Relaxed crystal structures

Mg7GeSe2S6 (Fm-3m), relaxed in r2SCAN+rVV10:
{"group": "Fm-3m", "cell": {"a": 10.588}, "sites": [["Ge", "4a", 0, 0, 0], ["Mg", "4b", 0.5, 0.5, 0.5], ["Mg", "24d", 0, 0.25, 0.25], ["S", "24e", 0.2539, 0, 0], ["Se", "8c", 0.25, 0.25, 0.25]]}

Ca15GeSe6S10 (Im-3m), relaxed in r2SCAN+rVV10:
{"group": "Im-3m", "cell": {"a": 11.495}, "sites": [["Ca", "6b", 0, 0.5, 0.5], ["Ca", "24h", 0, 0.2533, 0.2533], ["Ge", "2a", 0, 0, 0], ["Se", "12e", 0.2474, 0, 0], ["S", "8c", 0.25, 0.25, 0.25], ["S", "12d", 0.25, 0, 0.5]]}

Mg18GeSe6S13 (R-3), relaxed in r2SCAN+rVV10:
{"group": "R-3", "cell": {"a": 16.299, "c": 9.16}, "sites": [["Ge", "3a", 0, 0, 0], ["Mg", "18f", 0.1608, 0.8921, -0.0005], ["Mg", "18f", 0.142, 0.0176, 0.3413], ["Mg", "18f", 0.2502, 0.2858, 0.3387], ["Se", "18f", 0.1269, 0.1448, 0.1714], ["S", "3b", 0, 0, 0.5], ["S", "18f", 0.158, 0.8946, 0.5002], ["S", "18f", 0.4209, 0.053, 0.5009]]}

Mg19GeSe6S14 (I4/m), relaxed in r2SCAN+rVV10:
{"group": "I4/m", "cell": {"a": 11.812, "c": 10.574}, "sites": [["Ge", "2a", 0, 0, 0], ["Mg", "2b", 0, 0, 0.5], ["Mg", "4d", 0, 0.5, 0.25], ["Mg", "8h", 0.306, 0.0994, 0], ["Mg", "8h", 0.4072, 0.7978, 0], ["Mg", "16i", 0.2055, 0.8962, 0.2545], ["Se", "8h", 0.2051, 0.8955, 0], ["Se", "4e", 0, 0, 0.2558], ["S", "4c", 0, 0.5, 0], ["S", "8h", 0.7012, 0.3995, 0], ["S", "16i", 0.3009, 0.0983, 0.2506]]}

Mg18GeSe13S6 (R-3), relaxed in r2SCAN+rVV10:
{"group": "R-3", "cell": {"a": 16.601, "c": 9.329}, "sites": [["Ge", "3a", 0, 0, 0], ["Mg", "18f", 0.1547, 0.8969, 0.0008], ["Mg", "18f", 0.1383, 0.0173, 0.3265], ["Mg", "18f", 0.2432, 0.2785, 0.3311], ["S", "18f", 0.1232, 0.1408, 0.1679], ["Se", "3b", 0, 0, 0.5], ["Se", "18f", 0.1577, 0.8949, 0.5005], ["Se", "18f", 0.422, 0.0531, 0.4988]]}

Mg18GeSe6S13 (R3), relaxed in r2SCAN+rVV10:
{"group": "R3", "cell": {"a": 16.303, "c": 9.158}, "sites": [["Ge", "3a", 0, 0, 0.994], ["Mg", "9b", 0.1628, 0.8959, -0.0042], ["Mg", "9b", 0.8437, 0.106, 0.001], ["Mg", "9b", 0.1429, 0.0224, 0.3396], ["Mg", "9b", 0.8639, 0.9875, 0.6706], ["Mg", "9b", 0.255, 0.2868, 0.335], ["Mg", "9b", 0.7532, 0.7171, 0.6647], ["Se", "9b", 0.1245, 0.1442, 0.1688], ["S", "9b", 0.8731, 0.8559, 0.8291], ["S", "3a", 0, 0, 0.5043], ["Se", "9b", 0.1559, 0.8936, 0.5013], ["S", "9b", 0.8412, 0.1052, 0.5], ["S", "9b", 0.421, 0.0529, 0.5002], ["S", "9b", 0.5768, 0.9459, 0.5006]]}

Mg18GeSe6S13 (P1), relaxed in r2SCAN+rVV10:
{"group": "P1", "cell": {"a": 9.895, "b": 9.896, "c": 9.896, "alpha": 110.93, "beta": 110.92, "gamma": 110.96}, "sites": [["Ge", "1a", -0.0027, -0.0017, 0], ["Mg", "1a", 0.1611, 0.731, 0.108], ["Mg", "1a", 0.1074, 0.1602, 0.7316], ["Mg", "1a", 0.7305, 0.1001, 0.156], ["Mg", "1a", 0.8401, 0.2696, 0.8918], ["Mg", "1a", 0.8871, 0.8386, 0.261], ["Mg", "1a", 0.2669, 0.892, 0.8388], ["Mg", "1a", 0.4841, 0.2105, 0.3207], ["Mg", "1a", 0.3192, 0.4836, 0.2101], ["Mg", "1a", 0.2098, 0.3194, 0.483], ["Mg", "1a", 0.5215, 0.7903, 0.6882], ["Mg", "1a", 0.6805, 0.5245, 0.7948], ["Mg", "1a", 0.7904, 0.68, 0.5162], ["Mg", "1a", 0.588, 0.3734, 0.0547], ["Mg", "1a", 0.0541, 0.5891, 0.3751], ["Mg", "1a", 0.3748, 0.0532, 0.5883], ["Mg", "1a", 0.4184, 0.6296, 0.9472], ["Mg", "1a", 0.9454, 0.4111, 0.6252], ["Mg", "1a", 0.6243, 0.9464, 0.4127], ["Se", "1a", 0.2947, 0.1866, 0.0263], ["Se", "1a", 0.0242, 0.297, 0.1878], ["Se", "1a", 0.1873, 0.0249, 0.2972], ["Se", "1a", 0.9734, 0.702, 0.8121], ["Se", "1a", 0.811, 0.9739, 0.7027], ["Se", "1a", 0.5004, 0.5009, 0.5012], ["S", "1a", 0.7003, 0.8107, 0.9749], ["S", "1a", 0.6583, 0.2368, 0.6066], ["S", "1a", 0.6058, 0.6584, 0.2353], ["S", "1a", 0.2368, 0.6063, 0.6599], ["S", "1a", 0.3413, 0.7635, 0.3949], ["S", "1a", 0.3947, 0.3419, 0.7651], ["S", "1a", 0.7639, 0.3929, 0.3406], ["S", "1a", 0.9205, 0.1316, 0.4474], ["S", "1a", 0.4493, 0.9211, 0.1329], ["S", "1a", 0.1341, 0.4492, 0.9211], ["S", "1a", 0.0781, 0.8674, 0.5505], ["S", "1a", 0.5511, 0.0774, 0.8676], ["S", "1a", 0.8659, 0.5518, 0.0781]]}
